Relaxed crystal structures

TaTlP2 (I4/mcm), relaxed in r2SCAN+rVV10:
{"group": "I4/mcm", "cell": {"a": 7.89, "c": 6.455}, "sites": [["Tl", "4a", 0, 0, 0.25], ["Ta", "4b", 0, 0.5, 0.25], ["P", "8h", 0.1587, 0.6587, 0]]}

PtTl2Se (I4/mcm), relaxed in r2SCAN+rVV10:
{"group": "I4/mcm", "cell": {"a": 8.661, "c": 5.402}, "sites": [["Se", "4a", 0, 0, 0.25], ["Pt", "4b", 0, 0.5, 0.25], ["Tl", "8h", 0.1941, 0.6941, 0]]}

AuTl2Br (I4/mcm), relaxed in r2SCAN+rVV10:
{"group": "I4/mcm", "cell": {"a": 7.713, "c": 7.385}, "sites": [["Br", "4a", 0, 0, 0.25], ["Au", "4b", 0, 0.5, 0.25], ["Tl", "8h", 0.2208, 0.7208, 0]]}
